Relaxed structures from a DFT study of an O vacancy near the interface of nitrided SiO2 on the polar faces of 4H-SiC

They can include metastable forms and reference structures, such as a clean host or a free molecule. Learned potentials proposed many of the starting structures, and made any amorphous part.

A periodic cell (C83H3N13O61Si122, charge +1, net moment 1 μB), relaxed in r2SCAN:
282
Lattice="11.0972 0 0 -0.4268 11.089 0 -0.4669 -0.38 26.8402" pbc="T T T"
C 7.988 0.715 0.557
C 2.033 2.076 0.723
C 3.29 7.298 0.696
C 0.211 7.96 0.691
C 10.136 2.951 0.807
C 6.343 6.526 0.756
N 5.009 1.388 0.93
C 1.219 5.069 0.869
N 8.378 8.797 0.889
N 5.409 9.576 0.869
N 2.454 10.261 0.944
N 10.547 10.983 0.901
N 7.099 3.617 0.976
N 4.198 4.295 0.975
N 9.254 5.834 1.008
Si 9.734 1.146 1.315
Si 5.031 7.863 1.283
Si 1.997 8.561 1.333
Si 10.049 9.3 1.298
Si 7.106 10.017 1.259
Si 1.581 0.336 1.363
Si 6.683 1.913 1.361
Si 3.763 2.6 1.369
Si 0.769 3.345 1.434
Si 8.781 4.146 1.436
Si 5.846 4.787 1.438
Si 2.949 5.524 1.429
Si 8.052 7.086 1.404
Si 4.143 10.768 1.365
Si -0.155 6.26 1.47
C 9.688 1.142 3.219
C 6.713 1.865 3.25
C 4.997 7.781 3.201
C 1.996 8.505 3.231
C 10.129 9.248 3.213
C 7.132 10.037 3.189
C 1.582 0.387 3.253
C 3.717 2.6 3.265
C 0.75 3.343 3.3
C 8.835 4.097 3.304
C 5.86 4.836 3.305
C 2.886 5.572 3.297
C -0.116 6.296 3.321
C 7.983 7.065 3.28
C 4.146 10.741 3.253
Si 8.841 10.495 3.847
Si 6.28 0.148 3.88
Si 3.291 0.877 3.893
Si 0.304 1.612 3.887
Si 8.411 2.361 3.892
Si 5.43 3.098 3.902
Si 2.458 3.837 3.916
Si 10.551 4.569 3.925
Si 7.56 5.337 3.923
Si 4.587 6.071 3.906
Si 1.595 6.794 3.908
Si 9.693 7.547 3.905
Si 6.703 8.305 3.86
Si 3.714 9.014 3.864
Si 0.726 9.746 3.873
C 6.28 0.143 5.784
C 3.294 0.878 5.79
C 0.304 1.613 5.781
C 8.416 2.357 5.787
C 5.436 3.099 5.793
C 2.451 3.84 5.801
C 10.552 4.575 5.806
C 7.561 5.33 5.806
C 4.584 6.069 5.796
C 1.591 6.796 5.8
C 9.692 7.543 5.795
C 6.699 8.288 5.772
C 3.715 9.009 5.775
C 0.731 9.742 5.774
C 8.84 10.486 5.757
Si 1.585 0.375 6.395
Si 9.693 1.115 6.392
Si 6.711 1.865 6.415
Si 3.732 2.605 6.409
Si 0.739 3.34 6.406
Si 8.837 4.089 6.405
Si 5.856 4.83 6.419
Si 2.88 5.569 6.412
Si -0.124 6.31 6.408
Si 7.982 7.056 6.415
Si 4.999 7.79 6.414
Si 2.012 8.519 6.417
Si 10.121 9.263 6.407
Si 7.133 10.004 6.404
Si 4.146 10.734 6.409
C 1.588 0.369 8.281
C 9.693 1.108 8.277
C 6.71 1.866 8.309
C 3.737 2.607 8.292
C 0.739 3.34 8.292
C 8.831 4.092 8.283
C 5.852 4.826 8.312
C 2.882 5.566 8.296
C -0.129 6.313 8.29
C 7.985 7.049 8.314
C 4.998 7.782 8.312
C 2.011 8.516 8.321
C 10.123 9.264 8.307
C 7.132 9.998 8.304
C 4.145 10.731 8.312
Si -0.114 -0.102 8.93
Si 7.99 0.632 8.933
Si 5.001 1.37 8.936
Si 2.038 2.083 8.884
Si 10.097 2.841 8.867
Si 7.134 3.596 8.933
Si 4.148 4.33 8.943
Si 1.167 5.098 8.886
Si 9.27 5.809 8.927
Si 6.276 6.55 8.941
Si 3.294 7.284 8.95
Si 0.297 8.027 8.945
Si 8.416 8.776 8.937
Si 5.426 9.499 8.944
Si 2.435 10.24 8.947
C 10.089 2.837 10.723
C -0.107 -0.096 10.844
C 7.992 0.635 10.838
C 4.996 1.369 10.837
C 2.047 2.072 10.75
C 7.14 3.599 10.834
C 1.169 5.108 10.753
C 9.274 5.803 10.836
C 6.28 6.546 10.845
C 8.418 8.78 10.84
C 4.15 4.33 10.857
C 3.287 7.274 10.864
C 0.286 8.022 10.864
C 5.421 9.487 10.853
C 2.429 10.235 10.865
Si 0.735 3.335 11.153
Si 9.711 1.143 11.441
Si 6.702 1.875 11.443
Si 8.867 4.065 11.436
Si 7.993 7.049 11.437
Si 1.592 0.399 11.492
Si 3.707 2.602 11.46
Si 5.866 4.822 11.477
Si 2.85 5.543 11.479
Si -0.118 6.278 11.473
Si 4.993 7.754 11.492
Si 1.996 8.502 11.475
Si 10.12 9.283 11.472
Si 7.126 10.003 11.461
Si 4.146 10.729 11.459
C 0.737 3.328 12.882
C 6.685 1.885 13.317
C 8.001 7.054 13.315
C 9.729 1.167 13.351
C 3.688 2.613 13.376
C 8.902 4.051 13.364
C 5.901 4.829 13.4
C 2.829 5.505 13.428
C -0.125 6.253 13.441
C 4.977 7.721 13.425
C 1.985 8.494 13.373
C 10.114 9.306 13.399
C 7.119 10.011 13.36
C 4.141 10.713 13.356
C 1.593 0.42 13.493
Si 0.357 1.841 13.907
Si 8.407 2.357 13.93
Si 2.215 3.737 13.896
Si -0.375 4.38 13.897
Si 7.653 5.322 13.923
Si 9.683 7.569 13.938
Si 3.706 8.988 13.935
Si 6.258 0.162 13.95
Si 3.335 0.888 14.002
Si 5.421 3.124 13.998
Si 1.573 6.742 14.031
Si 6.703 8.266 13.981
Si 0.725 9.75 14.036
Si 8.811 10.553 13.973
Si 4.555 5.961 14.062
C 0.734 3.313 15.207
H 6.727 8.25 15.464
O 3.627 0.951 15.629
O 8.39 2.188 15.571
O 7.919 5.442 15.55
O 3.534 8.933 15.581
O 8.575 10.726 15.63
N 6.297 0.404 15.697
O 4.529 5.672 15.707
N 9.514 7.75 15.688
N 5.363 3.094 15.764
N 1.644 6.809 15.841
N 0.77 9.431 15.802
Si 7.918 0.757 16.2
Si 5.042 1.452 16.297
H 0.72 3.285 16.297
Si 2.166 8.455 16.273
Si 8.914 6.319 16.454
Si -0.5 8.654 16.638
Si 4.98 4.48 16.743
O 10.309 5.487 16.771
Si 0.578 6.318 17.098
O 6.085 5.159 17.734
O 7.885 0.891 17.776
O 3.866 3.918 17.831
O 8.155 6.8 17.762
O 2.384 8.414 17.846
O 4.836 1.493 17.907
O 10.203 9.164 18.099
Si 6.813 6.348 18.548
O 1.075 5.901 18.58
Si 3.905 2.556 18.732
O 5.879 7.661 18.709
O 0.16 0.514 18.833
O 2.388 1.991 18.886
Si 7.605 0.264 19.229
O 5.899 10.347 19.269
Si 10.023 10.263 19.295
Si 2.378 8.895 19.384
O 2.027 10.462 19.391
Si 1.615 0.753 19.546
O 8.462 10.425 19.509
Si 5.457 8.844 19.738
O 7.39 5.821 19.953
O 3.861 8.743 19.973
O 10.068 6.244 20.098
Si 0.591 6.463 20.069
O 1.272 7.948 20.109
O 7.564 1.561 20.177
O 4.514 2.717 20.21
Si 8.759 5.484 20.748
O -0.464 9.825 20.738
O 8.912 3.856 20.784
O 1.331 0.928 21.142
O 6.17 8.524 21.138
Si 7.931 2.663 21.312
O 1.155 5.714 21.38
Si 5.102 2.584 21.71
O 6.528 3.357 21.756
Si 0.191 10.759 21.912
O 7.696 10.432 22.114
O 5.454 1.061 22.156
O 8.577 6.032 22.24
O 8.625 1.874 22.548
Si 6.661 9.243 22.485
O 4.008 3.117 22.754
O 1.289 9.988 22.809
O 10.549 0.162 22.885
Si 8.969 0.365 23.041
Si 1.288 5.801 22.998
O 5.42 9.857 23.311
O 2.344 6.938 23.438
O 7.403 8.148 23.361
O 1.844 4.378 23.485
Si 7.737 6.588 23.486
Si 5.314 0.265 23.564
O 6.389 5.712 23.659
O -0.099 6.135 23.738
O 3.755 0.23 23.892
Si 3.188 3.675 24.022
Si 2.061 10.386 24.187
O 8.563 -0.001 24.576
O 4.592 7.337 24.678
O 6.128 0.944 24.805
O 4.186 4.705 24.765
Si 5.291 5.878 24.826
O 8.632 6.54 24.81
Si 2.994 7.533 24.79
O 2.572 9.066 24.934
O 2.643 2.559 25.056
Si 10.123 6.061 25.104
O 1.529 0.152 25.15
O -0.047 2.172 25.215
O 8.286 2.373 25.355
Si 7.589 0.889 25.538
O 9.987 4.479 25.464
Si 1.431 1.677 25.693
Si 9.744 2.923 25.832
O 2.534 6.708 26.117
O -0.288 7.158 26.119
O 6.123 5.874 26.203
H 0.796 4.693 26.619

A periodic cell (C83H3N13O61Si122), relaxed in r2SCAN:
282
Lattice="11.0972 0 0 -0.4268 11.089 0 -0.4669 -0.38 26.8402" pbc="T T T"
C 7.979 0.706 0.554
C 2.019 2.071 0.715
C 3.277 7.298 0.696
C 0.198 7.955 0.685
C 10.119 2.947 0.795
C 6.331 6.523 0.761
N 4.995 1.384 0.927
C 1.204 5.067 0.861
N 8.365 8.792 0.889
N 5.397 9.573 0.868
N 2.441 10.257 0.941
N 10.534 10.979 0.897
N 7.085 3.614 0.971
N 4.184 4.292 0.974
N 9.239 5.832 1.008
Si 9.721 1.143 1.311
Si 5.018 7.86 1.283
Si 1.984 8.558 1.333
Si 10.037 9.295 1.295
Si 7.094 10.013 1.258
Si 1.568 0.333 1.358
Si 6.671 1.909 1.353
Si 3.749 2.596 1.364
Si 0.754 3.341 1.425
Si 8.767 4.143 1.431
Si 5.832 4.783 1.438
Si 2.935 5.522 1.425
Si 8.039 7.083 1.407
Si 4.13 10.764 1.362
Si -0.169 6.258 1.465
C 1.569 0.385 3.248
C 9.675 1.14 3.214
C 6.7 1.863 3.244
C 4.984 7.778 3.2
C 1.983 8.503 3.23
C 10.116 9.244 3.209
C 7.119 10.033 3.187
C 4.133 10.739 3.249
C 3.704 2.598 3.26
C 0.736 3.341 3.291
C 8.821 4.093 3.298
C 5.846 4.833 3.303
C 2.873 5.569 3.293
C -0.129 6.293 3.316
C 7.97 7.062 3.281
Si 8.828 10.492 3.844
Si 6.267 0.146 3.877
Si 3.279 0.875 3.89
Si 0.291 1.611 3.882
Si 8.397 2.359 3.888
Si 5.417 3.095 3.9
Si 2.444 3.835 3.913
Si 10.537 4.566 3.92
Si 7.547 5.333 3.922
Si 4.573 6.068 3.906
Si 1.582 6.791 3.907
Si 9.68 7.543 3.904
Si 6.689 8.302 3.861
Si 3.701 9.011 3.864
Si 0.713 9.744 3.871
C 6.267 0.143 5.779
C 3.283 0.878 5.785
C 0.291 1.611 5.774
C 8.401 2.355 5.781
C 5.423 3.099 5.79
C 2.438 3.839 5.797
C 10.537 4.572 5.799
C 7.546 5.327 5.803
C 4.571 6.067 5.795
C 1.578 6.793 5.797
C 9.677 7.539 5.79
C 6.684 8.285 5.77
C 3.703 9.008 5.772
C 0.719 9.74 5.769
C 8.826 10.483 5.75
Si 1.574 0.375 6.39
Si 9.68 1.114 6.387
Si 6.697 1.865 6.415
Si 3.72 2.606 6.411
Si 0.726 3.339 6.404
Si 8.822 4.087 6.405
Si 5.842 4.828 6.425
Si 2.867 5.567 6.417
Si -0.138 6.305 6.406
Si 7.967 7.051 6.416
Si 4.985 7.788 6.419
Si 2 8.516 6.416
Si 10.108 9.26 6.402
Si 7.118 10.002 6.4
Si 4.135 10.734 6.409
C 1.579 0.371 8.268
C 9.678 1.108 8.266
C 6.695 1.867 8.307
C 3.727 2.61 8.29
C 0.726 3.342 8.285
C 8.816 4.091 8.28
C 5.837 4.826 8.318
C 2.87 5.567 8.297
C -0.144 6.308 8.282
C 7.967 7.044 8.311
C 4.982 7.781 8.315
C 2 8.514 8.314
C 10.108 9.26 8.294
C 7.114 9.997 8.295
C 4.135 10.732 8.308
Si -0.123 -0.103 8.912
Si 7.973 0.63 8.925
Si 4.987 1.371 8.943
Si 2.027 2.088 8.88
Si 10.084 2.842 8.863
Si 7.12 3.597 8.942
Si 1.155 5.1 8.891
Si 9.257 5.805 8.933
Si 0.286 8.02 8.936
Si 8.398 8.772 8.925
Si 2.425 10.24 8.942
Si 4.134 4.333 8.959
Si 6.257 6.551 8.955
Si 3.279 7.282 8.963
Si 5.411 9.497 8.95
C 2.04 2.083 10.737
C 10.077 2.836 10.715
C -0.112 -0.099 10.809
C 7.974 0.631 10.823
C 4.981 1.372 10.844
C 7.126 3.599 10.842
C 1.157 5.112 10.751
C 9.258 5.798 10.837
C 0.276 8.012 10.838
C 8.396 8.774 10.815
C 2.423 10.236 10.845
C 4.136 4.339 10.875
C 6.254 6.551 10.86
C 3.269 7.275 10.876
C 5.406 9.485 10.862
Si 0.727 3.342 11.154
Si 9.703 1.133 11.402
Si 6.689 1.874 11.448
Si 8.855 4.06 11.449
Si 7.973 7.044 11.44
Si 10.108 9.269 11.414
Si 7.114 9.997 11.45
Si 1.593 0.408 11.466
Si 3.693 2.613 11.478
Si 5.855 4.827 11.507
Si 2.828 5.547 11.522
Si -0.13 6.274 11.49
Si 4.962 7.76 11.532
Si 1.976 8.51 11.476
Si 4.131 10.729 11.471
C 0.73 3.337 12.875
C 9.72 1.137 13.298
C 6.682 1.876 13.329
C 7.982 7.054 13.302
C 1.946 8.524 13.348
C 10.102 9.285 13.3
C 1.602 0.436 13.422
C 3.683 2.628 13.393
C 8.893 4.029 13.376
C 5.902 4.838 13.43
C -0.137 6.247 13.439
C 7.117 10.002 13.367
C 4.138 10.716 13.366
C 2.797 5.521 13.47
C 4.932 7.742 13.487
Si 8.839 10.515 13.838
Si 0.349 1.817 13.856
Si 8.416 2.323 13.912
Si 2.184 3.742 13.943
Si -0.384 4.366 13.922
Si 9.674 7.559 13.931
Si 6.258 0.152 13.95
Si 3.339 0.901 14.004
Si 5.422 3.13 14.015
Si 7.676 5.332 13.969
Si 6.687 8.247 13.999
Si 3.626 9.017 14.008
Si 0.687 9.796 13.96
Si 4.528 5.96 14.104
Si 1.544 6.803 14.112
C 0.681 3.198 15.185
O 8.501 2.028 15.546
H 6.734 8.264 15.48
O 3.686 0.966 15.625
O 8.056 5.494 15.557
N 9.493 7.829 15.646
O 3.28 9.121 15.619
N 6.364 0.345 15.713
O 4.564 5.652 15.738
N 0.513 9.666 15.704
O 8.806 10.541 15.653
N 5.431 3.075 15.783
N 1.521 7.02 15.833
Si 7.983 0.655 16.214
Si 5.096 1.437 16.314
H 0.685 3.146 16.267
Si 1.85 8.621 16.28
Si 10.044 9.294 16.305
Si 9.138 6.343 16.464
O 10.479 5.516 16.694
Si 5.059 4.477 16.77
Si 1.122 5.533 16.963
O 6.212 5.175 17.688
O 8.047 0.754 17.776
O 8.353 6.754 17.791
O 4.907 1.452 17.926
O 4.03 3.902 17.915
O 1.93 8.822 17.856
O 9.936 9.35 17.915
Si 6.982 6.332 18.509
O 1.1 6.072 18.582
O 6.113 7.69 18.651
O 0.381 0.45 18.755
Si 4.019 2.539 18.787
O 2.503 2.004 19.005
Si 10.094 10.309 19.228
Si 7.693 0.301 19.29
O 6.047 10.326 19.294
Si 2.37 8.959 19.387
Si 1.719 0.763 19.646
O 3.931 8.656 19.587
Si 5.522 8.813 19.643
O 2.233 10.536 19.746
O 8.63 10.679 19.733
O 7.459 5.789 19.949
O 7.526 1.671 20.115
Si 0.663 6.511 20.05
O 10.121 6.307 20.179
O 1.425 7.962 20.246
O 4.655 2.703 20.252
O -0.352 9.749 20.616
O 8.984 3.867 20.828
Si 8.831 5.503 20.762
O 5.999 8.483 21.146
O 1.192 0.961 21.186
Si 7.986 2.68 21.316
O 1.18 5.701 21.375
Si 5.178 2.582 21.767
O 6.606 3.347 21.865
Si 0.167 10.68 21.863
O 7.525 10.413 22.105
O 5.493 1.048 22.202
O 8.568 6.024 22.259
O 8.695 1.796 22.481
Si 6.526 9.197 22.48
O 10.461 -0.093 22.833
O 4.052 3.115 22.783
O 1.291 9.975 22.788
Si 8.915 0.272 22.992
Si 1.296 5.793 22.976
O 7.32 8.125 23.34
O 2.341 6.935 23.446
O 5.312 9.81 23.351
O 1.86 4.375 23.485
Si 7.716 6.581 23.483
Si 5.281 0.245 23.591
O 6.381 5.686 23.682
O -0.09 6.114 23.74
O 3.715 0.262 23.892
Si 3.194 3.669 24.028
Si 2.038 10.387 24.168
O 8.526 -0.034 24.549
O 4.584 7.328 24.7
O 6.098 0.905 24.841
O 4.176 4.697 24.799
Si 5.282 5.868 24.84
O 8.629 6.577 24.801
Si 2.985 7.539 24.788
O 2.571 9.077 24.924
O 1.496 0.146 25.136
O 2.635 2.553 25.06
Si 10.113 6.062 25.087
O -0.058 2.178 25.204
O 8.275 2.345 25.336
Si 7.579 0.862 25.527
O 9.943 4.48 25.456
Si 1.417 1.671 25.68
Si 9.724 2.918 25.816
O 2.514 6.721 26.119
O -0.297 7.149 26.117
O 6.125 5.872 26.213
H 0.781 4.694 26.611

A periodic cell (C83H3N13O61Si122), relaxed in r2SCAN:
282
Lattice="11.0972 0 0 -0.4268 11.089 0 -0.4669 -0.38 26.8402" pbc="T T T"
C 7.989 0.715 0.556
C 2.035 2.071 0.712
C 6.345 6.524 0.741
C 3.294 7.295 0.672
C 0.213 7.952 0.66
C 10.137 2.95 0.796
N 5.01 1.389 0.926
C 1.222 5.066 0.86
N 8.378 8.796 0.881
N 5.41 9.577 0.862
N 2.456 10.26 0.934
N 10.549 10.982 0.894
N 7.101 3.618 0.97
N 4.2 4.294 0.969
N 9.254 5.831 0.998
Si 9.736 1.147 1.313
Si 5.032 7.862 1.273
Si 2 8.558 1.314
Si 10.051 9.296 1.285
Si 7.108 10.017 1.256
Si 1.583 0.335 1.359
Si 6.684 1.915 1.36
Si 3.764 2.6 1.366
Si 0.771 3.343 1.428
Si 8.783 4.146 1.432
Si 5.848 4.787 1.433
Si 2.951 5.525 1.421
Si 8.053 7.083 1.397
Si 4.144 10.769 1.361
Si -0.154 6.258 1.455
C 1.583 0.391 3.248
C 9.689 1.146 3.215
C 6.714 1.87 3.247
C 4.998 7.782 3.192
C 1.998 8.505 3.217
C 10.132 9.248 3.203
C 7.134 10.039 3.184
C 4.147 10.745 3.247
C 3.717 2.604 3.261
C 0.751 3.345 3.294
C 8.836 4.098 3.299
C 5.86 4.84 3.301
C 2.888 5.574 3.291
C -0.114 6.297 3.308
C 7.984 7.065 3.273
Si 8.844 10.499 3.844
Si 6.281 0.153 3.877
Si 3.292 0.882 3.893
Si 0.305 1.617 3.889
Si 8.412 2.365 3.894
Si 5.428 3.103 3.905
Si 2.458 3.841 3.918
Si 10.552 4.572 3.924
Si 7.562 5.337 3.924
Si 4.587 6.073 3.907
Si 1.595 6.796 3.904
Si 9.696 7.546 3.901
Si 6.704 8.306 3.856
Si 3.716 9.017 3.857
Si 0.728 9.75 3.867
C 6.282 0.153 5.776
C 3.296 0.888 5.787
C 0.304 1.622 5.78
C 8.414 2.365 5.787
C 5.431 3.107 5.795
C 2.449 3.846 5.804
C 10.552 4.579 5.805
C 7.562 5.331 5.808
C 4.581 6.073 5.799
C 1.591 6.8 5.795
C 9.694 7.544 5.79
C 6.7 8.292 5.763
C 3.718 9.017 5.765
C 0.734 9.752 5.766
C 8.842 10.496 5.751
Si 1.588 0.39 6.401
Si 9.694 1.129 6.401
Si 6.708 1.876 6.42
Si 3.727 2.614 6.424
Si 0.738 3.347 6.421
Si 8.84 4.092 6.42
Si 5.855 4.835 6.43
Si 2.874 5.573 6.428
Si -0.121 6.31 6.417
Si 7.983 7.058 6.415
Si 4.999 7.797 6.413
Si 2.014 8.526 6.409
Si 10.123 9.27 6.399
Si 7.132 10.011 6.396
Si 4.149 10.745 6.407
C 1.593 0.393 8.282
C 9.692 1.13 8.284
C 6.704 1.883 8.311
C 3.728 2.621 8.309
C 0.736 3.351 8.304
C 8.837 4.096 8.3
C 5.852 4.834 8.323
C 2.873 5.572 8.315
C -0.125 6.31 8.3
C 7.982 7.054 8.309
C 4.997 7.793 8.305
C 2.013 8.527 8.3
C 10.123 9.273 8.287
C 7.129 10.008 8.287
C 4.151 10.748 8.303
Si -0.111 -0.089 8.917
Si 7.981 0.643 8.925
Si 2.026 2.113 8.927
Si 10.114 2.859 8.915
Si 1.161 5.086 8.939
Si 9.269 5.815 8.941
Si 6.271 6.562 8.95
Si 3.292 7.296 8.949
Si 0.301 8.034 8.926
Si 8.412 8.785 8.918
Si 5.424 9.511 8.941
Si 2.442 10.252 8.933
Si 4.995 1.389 8.952
Si 7.14 3.609 8.956
Si 4.148 4.342 8.967
C -0.101 -0.085 10.804
C 7.975 0.645 10.809
C 2.034 2.112 10.802
C 10.111 2.856 10.788
C 1.158 5.086 10.824
C 9.268 5.815 10.844
C 0.291 8.032 10.82
C 8.409 8.789 10.808
C 2.442 10.249 10.821
C 4.987 1.398 10.857
C 7.15 3.617 10.862
C 4.152 4.354 10.88
C 6.267 6.564 10.852
C 3.283 7.294 10.851
C 5.418 9.501 10.851
Si 9.706 1.136 11.421
Si 0.732 3.324 11.381
Si 7.984 7.062 11.431
Si 1.994 8.529 11.445
Si 10.122 9.291 11.4
Si 7.124 10.014 11.438
Si 1.604 0.41 11.479
Si 6.704 1.888 11.454
Si 3.696 2.639 11.512
Si 8.88 4.083 11.492
Si 5.87 4.842 11.507
Si 2.85 5.575 11.503
Si -0.123 6.305 11.477
Si 4.977 7.775 11.509
Si 4.14 10.747 11.459
C 0.732 3.288 13.167
C 9.689 1.123 13.271
C 6.703 1.899 13.334
C 7.989 7.074 13.294
C 1.969 8.533 13.323
C 10.115 9.313 13.287
C 1.634 0.402 13.365
C 3.686 2.675 13.443
C 8.926 4.074 13.449
C 5.912 4.856 13.433
C 2.833 5.587 13.414
C -0.133 6.321 13.4
C 7.119 10.009 13.358
C 4.151 10.741 13.351
C 4.952 7.759 13.461
Si 8.834 10.534 13.814
Si 6.271 0.169 13.937
Si 8.45 2.333 13.931
Si 9.673 7.607 13.903
Si 0.717 9.807 13.924
Si 3.325 0.915 13.993
Si 5.44 3.139 14.017
Si 2.236 3.895 14.039
Si -0.334 4.513 14.014
Si 7.672 5.36 13.973
Si 1.558 6.83 14.036
Si 6.692 8.269 13.98
Si 3.653 9.034 13.96
Si 0.313 1.632 14.132
Si 4.543 5.987 14.076
H 6.72 8.278 15.462
O 3.682 0.944 15.619
O 8.482 2.044 15.572
C 1.002 4.307 15.576
O 7.978 5.571 15.579
N 9.466 7.907 15.615
O 3.316 9.065 15.574
N 6.368 0.34 15.703
O 4.498 5.625 15.714
N 0.558 9.645 15.68
O 8.817 10.555 15.658
N 5.436 3.064 15.786
N 1.496 7.002 15.807
H 0.717 3.338 15.999
Si 7.987 0.655 16.213
Si 1.885 8.621 16.234
Si 5.092 1.419 16.297
Si 10.067 9.358 16.279
Si 8.94 6.531 16.481
Si 5.01 4.451 16.744
Si 0.813 5.708 16.778
O 10.265 5.755 16.942
O 6.134 5.149 17.691
O 8.06 7.018 17.72
O 8.009 0.7 17.783
O 2.103 8.714 17.794
O 4.874 1.443 17.909
O 3.925 3.876 17.853
O 10.039 9.346 17.898
O 1.205 5.769 18.418
Si 6.824 6.355 18.509
Si 3.948 2.511 18.742
O 0.185 0.532 18.828
O 5.809 7.582 18.763
O 2.425 1.979 18.943
Si 10.025 10.278 19.244
Si 7.621 0.19 19.269
O 5.922 10.272 19.276
Si 2.281 8.92 19.358
Si 1.601 0.778 19.611
O 2.031 10.494 19.62
Si 5.384 8.793 19.737
O 8.499 10.438 19.668
O 7.464 5.761 19.86
Si 0.672 6.323 19.88
O 3.788 8.701 19.855
O 10.143 6.102 19.991
O 1.253 7.848 20.013
O 7.522 1.546 20.128
O 4.575 2.663 20.217
O -0.401 9.771 20.647
Si 8.821 5.423 20.668
O 8.936 3.791 20.762
O 1.2 0.973 21.186
O 5.999 8.491 21.188
Si 7.951 2.609 21.287
O 1.211 5.649 21.277
Si 5.14 2.524 21.72
O 6.565 3.297 21.788
Si 0.165 10.702 21.874
O 7.57 10.395 22.126
O 5.475 0.996 22.169
O 8.595 6.01 22.151
O 8.668 1.792 22.493
Si 6.566 9.188 22.512
O 4.044 3.055 22.76
O 1.302 9.983 22.771
O 10.484 -0.044 22.866
Si 1.318 5.764 22.893
Si 8.927 0.278 23.02
O 7.374 8.088 23.318
O 1.884 4.352 23.416
Si 7.761 6.538 23.416
O 2.354 6.907 23.384
O 5.377 9.808 23.409
Si 5.304 0.238 23.595
O 6.421 5.653 23.643
O -0.06 6.083 23.677
O 3.741 0.232 23.906
Si 3.204 3.647 23.998
Si 2.051 10.367 24.163
O 8.535 -0.029 24.572
O 4.597 7.297 24.62
O 4.204 4.673 24.747
O 8.675 6.514 24.728
Si 2.998 7.501 24.741
O 6.117 0.946 24.82
Si 5.311 5.848 24.797
O 2.567 9.035 24.888
O 2.632 2.553 25.044
Si 10.164 6.041 25.046
O 1.52 0.13 25.136
O -0.05 2.145 25.202
O 8.293 2.36 25.336
O 10.008 4.466 25.445
Si 7.586 0.882 25.535
Si 1.43 1.657 25.679
Si 9.749 2.913 25.818
O 2.555 6.693 26.089
O -0.279 7.143 26.083
O 6.128 5.876 26.186
H 0.801 4.688 26.611
